Relaxed structures: P42/mnm MgTa2O6(100) on P4mm BaTiO3(100)

2 cells of MgTa2O6(100) on 5 of BaTiO3(100), with [001] along [02-1]; the film is strained by −2.6% and −4.6% in the plane and +4.1% along its normal. The learned potential PET-MAD placed the film on the substrate, for up to three pairs of terminations. DFT then relaxed up to 6 Å on each side of the interface, with the rest of the substrate held and the rest of the film rigid, and the same atoms of each slab alone.

The interface (25 Ba, 16 Mg, 171 O, 32 Ta and 25 Ti atoms), relaxed in r2SCAN+rVV10:
269
Lattice="-7.9523 4.0379 0 -3.9762 -8.0758 0 0 0 53.76" pbc="T T F"
O -5.971 -6.108 7.334
O -9.947 -2.07 7.334
O -5.971 -2.07 7.334
O -1.995 -2.07 7.334
O -5.971 1.968 7.334
Ba -3.967 -8.055 7.379
Ba -7.943 -4.018 7.379
Ba -3.967 -4.018 7.379
Ba -7.943 0.02 7.379
Ba -3.966 0.02 7.379
O -3.985 -6.096 9.244
Ti -5.949 -6.001 9.227
O -9.943 -4.107 9.237
O -5.966 -4.107 9.237
O -7.961 -2.058 9.244
O -3.985 -2.058 9.244
Ti -9.925 -1.964 9.227
Ti -5.949 -1.964 9.227
Ti -1.972 -1.964 9.227
O -9.943 -0.069 9.237
O -5.966 -0.069 9.237
O -1.99 -0.069 9.237
O -7.961 1.98 9.244
O -3.985 1.98 9.244
Ti -5.949 2.074 9.227
Ba -3.973 -8.062 11.284
O -5.966 -6.103 11.274
Ba -7.949 -4.024 11.284
Ba -3.973 -4.024 11.284
O -9.943 -2.065 11.274
O -5.966 -2.065 11.274
O -1.99 -2.065 11.274
Ba -7.949 0.014 11.284
Ba -3.973 0.014 11.284
O -5.966 1.973 11.274
O -3.976 -6.101 13.245
Ti -5.964 -5.989 13.245
O -9.94 -4.123 13.245
O -5.964 -4.123 13.245
O -7.952 -2.064 13.245
O -3.976 -2.063 13.245
Ti -9.94 -1.951 13.245
Ti -5.964 -1.951 13.245
Ti -1.988 -1.951 13.245
O -9.94 -0.085 13.245
O -5.964 -0.085 13.245
O -1.988 -0.085 13.245
O -7.952 1.974 13.245
O -3.976 1.974 13.245
Ti -5.964 2.087 13.245
Ba -3.976 -8.063 15.232
O -5.964 -6.101 15.232
Ba -7.952 -4.025 15.232
Ba -3.976 -4.025 15.232
O -9.94 -2.064 15.232
O -5.964 -2.063 15.232
O -1.988 -2.063 15.232
Ba -7.952 0.013 15.232
Ba -3.976 0.013 15.232
O -5.964 1.974 15.232
O -3.976 -6.101 17.221
Ti -5.964 -5.989 17.221
O -9.94 -4.123 17.221
O -5.964 -4.123 17.221
O -7.952 -2.064 17.221
O -3.976 -2.063 17.221
Ti -9.94 -1.951 17.221
Ti -5.964 -1.951 17.221
Ti -1.988 -1.951 17.221
O -9.94 -0.085 17.221
O -5.964 -0.085 17.221
O -1.988 -0.085 17.221
O -7.952 1.974 17.221
O -3.976 1.974 17.221
Ti -5.964 2.087 17.221
Ba -3.976 -8.063 19.209
O -5.964 -6.101 19.209
Ba -7.952 -4.025 19.209
Ba -3.976 -4.025 19.209
O -9.94 -2.064 19.209
O -5.964 -2.063 19.209
O -1.988 -2.063 19.209
Ba -7.952 0.013 19.209
Ba -3.976 0.013 19.209
O -5.964 1.974 19.209
Ti -1.942 -1.971 21.149
O -4.02 -6.11 21.201
Ti -5.938 -5.966 21.205
O -9.972 -4.135 21.206
O -5.979 -4.138 21.163
O -3.953 -2.066 21.215
O -8.019 -2.046 21.172
Ti -9.904 -1.941 21.181
Ti -5.9 -1.925 21.234
O -9.963 -0.073 21.227
O -5.949 -0.057 21.177
O -2.001 -0.113 21.215
O -7.988 1.948 21.196
O -3.992 1.985 21.209
Ti -5.914 2.069 21.207
O -6.018 -2.079 23.048
Ba -7.967 -3.974 23.141
Ba -0.079 -0.031 23.142
Ba -4.024 -3.99 23.152
O -9.966 -2.096 23.189
Ba -7.817 -0.076 23.231
O -5.974 1.93 23.168
O -5.974 -6.009 23.269
O -1.839 -2.011 23.337
Ba -3.934 0.007 23.264
O -10.07 -4.081 24.905
O -9.953 -0.193 24.934
O -7.931 -5.981 25.019
O -3.799 -2.082 24.964
Ti -10.356 -2.119 25.084
Ti -5.967 2.191 25.149
O -4.187 -6.021 25.205
Ti -1.806 -2.415 25.184
O -5.725 -0.19 25.191
O -7.839 1.822 25.23
Ti -6.164 -5.592 25.282
O -6.13 -3.794 25.313
Ti -5.412 -1.874 25.699
O -1.957 -0.874 26.409
O -9.329 -2.198 26.607
O -6.309 -6.307 27.148
O -5.583 2.433 27.055
O -4.489 -2.518 27.334
O -6.905 -1.278 27.254
O -11.608 -3.671 27.426
O -9.627 0.484 27.381
Ta -1.543 0.166 27.875
Ta -8.631 -1.164 27.987
Mg -4.129 1.612 28.25
Ta -3.328 -3.648 28.399
Ta -6.792 3.013 28.435
Mg -6.093 -2.544 28.555
O -10.528 -1.292 28.962
O -3.185 -0.053 29.031
O -8.572 2.626 28.953
O -5.111 -4.154 29.135
O -7.995 -2.664 29.158
O -5.894 1.402 29.261
O -4.95 -6.778 29.73
O -8.14 -0.034 29.724
O -7.518 -5.306 29.81
O -10.124 -4.03 29.827
O -2.907 -2.613 29.85
O -5.509 -1.303 29.941
Ta -5.694 -5.313 30.6
Mg -11.02 -2.405 30.63
Ta -3.741 -0.951 30.736
Ta -6.527 0.235 30.66
Mg -9.057 1.606 30.694
Ta -8.314 -3.739 30.772
O -6.594 -3.605 31.515
O -4.645 0.482 31.542
O -4.048 -4.91 31.602
O -9.241 -2.244 31.613
O -2.003 -0.84 31.584
O -7.27 1.772 31.628
O -6.275 -6.299 32.225
O -8.995 -4.884 32.225
O -4.218 -2.221 32.215
O -11.607 -3.594 32.29
O -6.997 -0.851 32.257
O -9.621 0.436 32.284
Ta -3.442 -3.762 33.135
Mg -6.079 -2.431 33.139
Ta -8.714 -1.096 33.147
Ta -1.454 0.276 33.135
Mg -4.091 1.607 33.139
Ta -6.726 2.942 33.147
O -10.473 -1.239 34.019
O -8.485 2.798 34.019
O -5.138 -3.988 34.078
O -7.879 -2.594 34.08
O -3.15 0.05 34.078
O -5.891 1.444 34.08
O -4.898 -6.632 34.649
O -10.106 -3.985 34.646
O -2.91 -2.594 34.649
O -8.118 0.052 34.646
O -7.491 -5.277 34.712
O -5.503 -1.239 34.712
Ta -5.732 -5.133 35.583
Ta -8.414 -3.764 35.595
Mg -11.05 -2.43 35.59
Ta -3.744 -1.095 35.583
Ta -6.426 0.274 35.595
Mg -9.062 1.608 35.59
O -4.04 -4.907 36.531
O -6.655 -3.618 36.465
O -9.249 -2.267 36.532
O -2.052 -0.869 36.531
O -4.667 0.42 36.465
O -7.261 1.771 36.532
O -6.264 -6.3 37.099
O -9.012 -4.911 37.096
O -4.276 -2.262 37.099
O -7.024 -0.873 37.096
O -11.628 -3.62 37.159
O -9.64 0.418 37.159
Ta -3.442 -3.762 38.034
Mg -6.079 -2.431 38.038
Ta -8.714 -1.096 38.046
Ta -1.454 0.276 38.034
Mg -4.091 1.607 38.038
Ta -6.726 2.942 38.046
O -10.473 -1.239 38.917
O -8.485 2.798 38.917
O -5.138 -3.988 38.977
O -7.879 -2.594 38.979
O -3.15 0.05 38.977
O -5.891 1.444 38.979
O -4.898 -6.632 39.548
O -10.106 -3.985 39.545
O -2.91 -2.594 39.548
O -8.118 0.052 39.545
O -7.491 -5.277 39.611
O -5.503 -1.239 39.611
Ta -5.732 -5.133 40.482
Ta -8.414 -3.764 40.494
Mg -11.05 -2.43 40.489
Ta -3.744 -1.095 40.482
Ta -6.426 0.274 40.494
Mg -9.062 1.608 40.489
O -6.643 -3.6 41.344
O -4.655 0.438 41.344
O -4.035 -4.895 41.399
O -9.241 -2.261 41.404
O -2.047 -0.857 41.399
O -7.253 1.777 41.404
O -6.258 -6.289 42.032
O -9.004 -4.893 42.035
O -4.27 -2.251 42.032
O -7.016 -0.855 42.035
O -11.608 -3.595 42.093
O -9.62 0.442 42.093
Ta -3.424 -3.764 42.929
Ta -8.731 -1.084 42.943
Ta -1.436 0.274 42.929
Ta -6.743 2.954 42.943
Mg -6.061 -2.391 42.97
Mg -4.072 1.647 42.97
O -5.198 -4.06 43.801
O -7.902 -2.683 43.808
O -10.521 -1.324 43.757
O -3.21 -0.022 43.801
O -5.914 1.355 43.808
O -8.533 2.714 43.757
O -4.998 -6.772 44.501
O -10.156 -4.16 44.507
O -3.01 -2.734 44.501
O -8.168 -0.122 44.507
O -7.602 -5.496 44.764
O -5.614 -1.458 44.764
Ta -5.689 -5.044 45.326
Ta -8.365 -3.682 45.334
Ta -3.701 -1.006 45.326
Ta -6.377 0.356 45.334
Mg -11.075 -2.483 45.446
Mg -9.087 1.555 45.446
O -6.702 -3.727 46.3
O -4.714 0.31 46.3
O -4.281 -5.266 46.43
O -9.384 -2.687 46.437
O -2.293 -1.228 46.43
O -7.396 1.351 46.437

The strained slab of P42/mnm MgTa2O6(100) alone (16 Mg, 96 O and 32 Ta atoms), relaxed in r2SCAN+rVV10:
144
Lattice="-7.9523 4.0379 0 -3.9762 -8.0758 0 0 0 33.6" pbc="T T F"
O -6.388 -6.684 7.194
O -9.23 -5.238 7.197
O -4.4 -2.645 7.194
O -7.242 -1.201 7.196
O -11.669 -3.718 7.311
O -9.68 0.321 7.311
Mg -6.099 -2.469 8.177
Mg -4.111 1.568 8.177
Ta -3.392 -3.672 8.275
Ta -8.668 -0.998 8.279
Ta -1.403 0.366 8.275
Ta -6.679 3.04 8.279
O -10.579 -1.453 8.854
O -8.591 2.585 8.855
O -5.187 -4.16 9.096
O -7.982 -2.732 9.106
O -3.198 -0.122 9.096
O -5.994 1.306 9.105
O -4.922 -6.72 9.807
O -10.168 -4.062 9.812
O -2.934 -2.682 9.808
O -8.18 -0.024 9.812
O -7.538 -5.359 9.868
O -5.55 -1.321 9.868
Mg -11.031 -2.389 10.64
Mg -9.043 1.649 10.64
Ta -5.745 -5.114 10.669
Ta -8.395 -3.757 10.68
Ta -3.757 -1.076 10.669
Ta -6.407 0.281 10.68
O -6.634 -3.584 11.511
O -4.646 0.454 11.511
O -4.03 -4.884 11.581
O -9.239 -2.246 11.587
O -2.042 -0.846 11.581
O -7.25 1.792 11.586
O -6.255 -6.287 12.21
O -9.001 -4.885 12.216
O -4.267 -2.249 12.21
O -7.013 -0.847 12.216
O -11.609 -3.59 12.272
O -9.621 0.448 12.272
Ta -3.441 -3.756 13.12
Mg -6.078 -2.425 13.124
Ta -8.712 -1.09 13.133
Ta -1.453 0.282 13.12
Mg -4.09 1.613 13.124
Ta -6.724 2.948 13.133
O -10.472 -1.233 14.004
O -8.484 2.804 14.004
O -5.137 -3.982 14.064
O -7.878 -2.588 14.065
O -3.148 0.056 14.064
O -5.89 1.45 14.065
O -4.896 -6.626 14.635
O -10.105 -3.979 14.632
O -2.908 -2.588 14.635
O -8.117 0.058 14.632
O -7.49 -5.271 14.697
O -5.502 -1.233 14.697
Ta -5.731 -5.127 15.569
Ta -8.412 -3.758 15.58
Mg -11.049 -2.424 15.576
Ta -3.743 -1.089 15.569
Ta -6.424 0.28 15.58
Mg -9.061 1.614 15.576
O -4.039 -4.901 16.516
O -6.654 -3.612 16.451
O -9.248 -2.261 16.517
O -2.051 -0.863 16.516
O -4.666 0.426 16.451
O -7.259 1.777 16.517
O -6.263 -6.294 17.085
O -9.011 -4.905 17.081
O -11.626 -3.614 17.144
O -4.275 -2.256 17.085
O -7.023 -0.867 17.081
O -9.638 0.424 17.144
Ta -3.441 -3.756 18.019
Mg -6.078 -2.425 18.023
Ta -8.712 -1.09 18.031
Ta -1.453 0.282 18.019
Mg -4.09 1.613 18.023
Ta -6.724 2.948 18.031
O -10.472 -1.233 18.903
O -8.484 2.804 18.903
O -5.137 -3.982 18.962
O -7.878 -2.588 18.964
O -3.148 0.056 18.962
O -5.89 1.45 18.964
O -4.896 -6.626 19.533
O -10.105 -3.979 19.53
O -2.908 -2.588 19.533
O -8.117 0.058 19.53
O -7.49 -5.271 19.596
O -5.502 -1.233 19.596
Ta -5.731 -5.127 20.468
Ta -8.412 -3.758 20.479
Mg -11.049 -2.424 20.474
Ta -3.743 -1.089 20.468
Ta -6.424 0.28 20.479
Mg -9.061 1.614 20.474
O -6.642 -3.594 21.329
O -4.654 0.444 21.329
O -4.034 -4.889 21.384
O -9.24 -2.255 21.389
O -2.046 -0.851 21.384
O -7.252 1.783 21.389
O -6.256 -6.283 22.017
O -9.003 -4.887 22.02
O -4.268 -2.245 22.017
O -7.015 -0.849 22.02
O -11.607 -3.589 22.078
O -9.619 0.448 22.078
Ta -3.423 -3.758 22.915
Ta -8.73 -1.078 22.928
Ta -1.435 0.28 22.915
Ta -6.742 2.96 22.928
Mg -6.059 -2.385 22.955
Mg -4.071 1.653 22.955
O -10.519 -1.318 23.742
O -8.531 2.72 23.742
O -5.197 -4.054 23.787
O -7.901 -2.677 23.793
O -3.209 -0.016 23.787
O -5.913 1.361 23.793
O -4.997 -6.766 24.486
O -10.155 -4.154 24.492
O -3.009 -2.728 24.486
O -8.167 -0.116 24.492
O -7.601 -5.49 24.749
O -5.613 -1.452 24.749
Ta -5.688 -5.038 25.312
Ta -8.364 -3.676 25.319
Ta -3.7 -1 25.312
Ta -6.376 0.362 25.319
Mg -11.074 -2.477 25.431
Mg -9.086 1.561 25.431
O -6.7 -3.721 26.285
O -4.712 0.316 26.285
O -4.279 -5.26 26.416
O -9.383 -2.681 26.422
O -2.291 -1.222 26.416
O -7.395 1.357 26.422

The interface (25 Ba, 16 Mg, 171 O, 32 Ta and 25 Ti atoms), relaxed in r2SCAN+rVV10:
269
Lattice="-7.9523 4.0379 0 -3.9762 -8.0758 0 0 0 53.76" pbc="T T F"
O -3.88 -6.147 6.925
O -9.894 -4.188 6.947
O -5.917 -4.189 6.947
O -7.856 -2.109 6.925
O -3.88 -2.109 6.925
O -9.893 -0.151 6.947
O -5.917 -0.151 6.947
O -1.941 -0.151 6.947
O -7.856 1.929 6.925
O -3.88 1.929 6.925
Ti -6.04 -5.98 7.057
Ti -10.016 -1.942 7.057
Ti -6.04 -1.942 7.057
Ti -2.064 -1.942 7.057
Ti -6.04 2.096 7.057
O -5.942 -6.109 8.937
Ba -7.971 -4.029 8.858
Ba -3.995 -4.029 8.858
O -9.918 -2.072 8.937
O -5.942 -2.072 8.937
O -1.966 -2.072 8.937
Ba -7.971 0.009 8.858
Ba -3.995 0.009 8.858
Ba -0.019 0.009 8.858
O -5.942 1.966 8.937
O -3.928 -6.114 10.925
Ti -6.033 -5.975 10.943
O -9.921 -4.141 10.927
O -5.945 -4.141 10.927
O -7.904 -2.076 10.925
O -3.928 -2.076 10.925
Ti -10.009 -1.937 10.943
Ti -6.033 -1.937 10.943
Ti -2.057 -1.937 10.943
O -9.921 -0.103 10.927
O -5.945 -0.103 10.927
O -1.969 -0.103 10.927
O -7.904 1.962 10.925
O -3.928 1.962 10.925
Ti -6.033 2.101 10.943
Ba -3.976 -8.063 12.911
O -5.964 -6.101 12.911
Ba -7.952 -4.025 12.911
Ba -3.976 -4.025 12.911
O -9.94 -2.064 12.911
O -5.964 -2.063 12.911
O -1.988 -2.063 12.911
Ba -7.952 0.013 12.911
Ba -3.976 0.013 12.911
O -5.964 1.974 12.911
O -3.976 -6.101 14.899
Ti -5.964 -5.989 14.899
O -9.94 -4.123 14.899
O -5.964 -4.123 14.899
O -7.952 -2.064 14.899
O -3.976 -2.063 14.899
Ti -9.94 -1.951 14.899
Ti -5.964 -1.951 14.899
Ti -1.988 -1.951 14.899
O -9.94 -0.085 14.899
O -5.964 -0.085 14.899
O -1.988 -0.085 14.899
O -7.952 1.974 14.899
O -3.976 1.974 14.899
Ti -5.964 2.087 14.899
Ba -3.976 -8.063 16.887
O -5.964 -6.101 16.887
Ba -7.952 -4.025 16.887
Ba -3.976 -4.025 16.887
O -9.94 -2.064 16.887
O -5.964 -2.063 16.887
O -1.988 -2.063 16.887
Ba -7.952 0.013 16.887
Ba -3.976 0.013 16.887
O -5.964 1.974 16.887
O -3.976 -6.101 18.875
Ti -5.964 -5.989 18.875
O -9.94 -4.123 18.875
O -5.964 -4.123 18.875
O -7.952 -2.064 18.875
O -3.976 -2.063 18.875
Ti -9.94 -1.951 18.875
Ti -5.964 -1.951 18.875
Ti -1.988 -1.951 18.875
O -9.94 -0.085 18.875
O -5.964 -0.085 18.875
O -1.988 -0.085 18.875
O -7.952 1.974 18.875
O -3.976 1.974 18.875
Ti -5.964 2.087 18.875
O -5.965 -6.104 20.832
O -9.943 -2.062 20.819
O -5.965 -2.066 20.829
O -1.992 -2.067 20.832
O -5.968 1.973 20.821
Ba -3.978 -8.071 20.851
Ba -7.947 -4.024 20.851
Ba -3.972 -4.033 20.853
Ba -7.951 0.009 20.853
Ba -3.97 0.007 20.851
O -3.989 -6.1 22.861
Ti -5.946 -6.002 22.917
O -9.946 -4.094 22.851
O -5.958 -4.107 22.895
O -7.956 -2.059 22.873
O -3.983 -2.064 22.865
Ti -9.93 -1.97 22.916
Ti -5.94 -1.962 22.913
Ti -1.983 -1.99 22.924
O -9.946 -0.068 22.878
O -5.967 -0.063 22.87
O -1.986 -0.085 22.891
O -7.965 1.978 22.884
O -3.972 1.989 22.853
Ti -5.934 2.091 22.903
O -5.948 -6.126 24.795
Ba -7.932 -3.979 24.806
Ba -3.99 -4.049 24.822
O -9.965 -2.084 24.764
O -2.014 -2.101 24.81
O -5.958 -2.039 24.782
Ba -7.907 0.016 24.774
Ba -3.974 0.033 24.768
Ba -0.012 -0.023 24.768
O -5.944 2.022 24.753
O -8.592 -2.962 27.535
O -6.785 0.91 27.452
O -3.121 -5.454 27.633
O -5.754 -4.295 27.564
O -3.799 -0.27 27.554
O -1.053 -1.292 27.741
Ta -4.777 -5.387 28.638
Mg -7.446 -4.161 28.63
Ta -10.025 -2.706 28.634
Ta -2.771 -1.324 28.62
Mg -5.516 -0.176 28.573
Ta -8.077 1.311 28.662
O -3.959 -7.181 29.245
O -2.01 -3.167 29.151
O -6.542 -5.875 29.445
O -9.351 -4.423 29.471
O -4.542 -1.826 29.453
O -7.337 -0.361 29.549
O -9.519 -1.718 30.146
O -4.286 -4.393 30.154
O -6.902 -3.017 30.236
O -2.309 -0.362 30.161
O -4.918 1.019 30.204
O -7.542 2.301 30.173
Mg -2.456 -4.12 31.014
Ta -5.105 -2.791 31.047
Mg -0.46 -0.065 31.016
Ta -3.134 1.24 31.05
Ta -7.762 -1.43 31.09
Ta -5.784 2.603 31.056
O -5.394 -6.595 31.939
O -7.99 -5.301 31.875
O -3.39 -2.56 31.934
O -5.994 -1.267 31.893
O -10.593 -3.959 31.953
O -8.631 0.077 31.963
O -3.033 -5.314 32.634
O -5.622 -3.965 32.573
O -8.369 -2.567 32.597
O -1.043 -1.269 32.641
O -3.643 0.071 32.572
O -6.386 1.47 32.579
Ta -4.801 -5.471 33.499
Mg -7.438 -4.14 33.503
Ta -10.073 -2.805 33.511
Ta -2.813 -1.433 33.499
Mg -5.45 -0.102 33.503
Ta -8.085 1.233 33.511
O -3.88 -6.986 34.382
O -6.497 -5.697 34.442
O -9.239 -4.303 34.444
O -1.892 -2.949 34.382
O -4.509 -1.659 34.442
O -7.25 -0.265 34.444
O -4.269 -4.303 35.013
O -9.477 -1.657 35.01
O -2.281 -0.265 35.013
O -7.489 2.381 35.01
O -6.862 -2.948 35.075
O -4.874 1.09 35.075
Ta -5.103 -2.804 35.947
Ta -3.115 1.234 35.947
Mg -2.469 -4.139 35.954
Ta -7.785 -1.435 35.959
Mg -0.48 -0.101 35.954
Ta -5.797 2.603 35.959
O -8.014 -5.327 36.829
O -6.026 -1.289 36.829
O -5.399 -6.616 36.894
O -10.608 -3.976 36.896
O -3.411 -2.578 36.894
O -8.62 0.062 36.896
O -3.046 -5.329 37.523
O -5.635 -3.971 37.463
O -8.383 -2.582 37.459
O -1.058 -1.291 37.523
O -3.647 0.067 37.463
O -6.395 1.456 37.459
Ta -4.801 -5.471 38.398
Mg -7.438 -4.14 38.402
Ta -10.073 -2.805 38.41
Ta -2.813 -1.433 38.398
Mg -5.45 -0.102 38.402
Ta -8.085 1.233 38.41
O -3.88 -6.986 39.281
O -6.497 -5.697 39.341
O -9.239 -4.303 39.343
O -1.892 -2.949 39.281
O -4.509 -1.659 39.341
O -7.25 -0.265 39.343
O -4.269 -4.303 39.912
O -9.477 -1.657 39.909
O -2.281 -0.265 39.912
O -7.489 2.381 39.909
O -6.862 -2.948 39.974
O -4.874 1.09 39.974
Ta -5.103 -2.804 40.846
Ta -3.115 1.234 40.846
Mg -2.469 -4.139 40.853
Ta -7.785 -1.435 40.857
Mg -0.48 -0.101 40.853
Ta -5.797 2.603 40.857
O -8.002 -5.309 41.707
O -6.014 -1.271 41.707
O -5.394 -6.605 41.763
O -10.6 -3.971 41.768
O -3.406 -2.567 41.763
O -8.612 0.067 41.768
O -5.629 -3.961 42.396
O -8.375 -2.564 42.398
O -3.641 0.077 42.396
O -6.387 1.474 42.398
O -3.027 -5.305 42.457
O -1.039 -1.267 42.457
Ta -4.783 -5.473 43.293
Mg -7.419 -4.1 43.333
Ta -10.09 -2.793 43.306
Ta -2.795 -1.435 43.293
Mg -5.431 -0.062 43.333
Ta -8.102 1.245 43.306
O -3.928 -7.071 44.121
O -1.939 -3.033 44.121
O -6.557 -5.769 44.165
O -9.261 -4.392 44.172
O -4.569 -1.731 44.165
O -7.273 -0.354 44.172
O -4.369 -4.443 44.865
O -9.527 -1.831 44.871
O -2.381 -0.405 44.865
O -7.539 2.207 44.871
O -6.973 -3.168 45.128
O -4.985 0.87 45.128
Ta -5.06 -2.715 45.69
Ta -7.736 -1.353 45.698
Ta -3.072 1.323 45.69
Ta -5.748 2.684 45.698
Mg -2.494 -4.192 45.809
Mg -0.506 -0.154 45.809
O -8.061 -5.437 46.664
O -6.073 -1.399 46.664
O -5.64 -6.975 46.794
O -10.743 -4.396 46.801
O -3.652 -2.937 46.794
O -8.755 -0.358 46.801
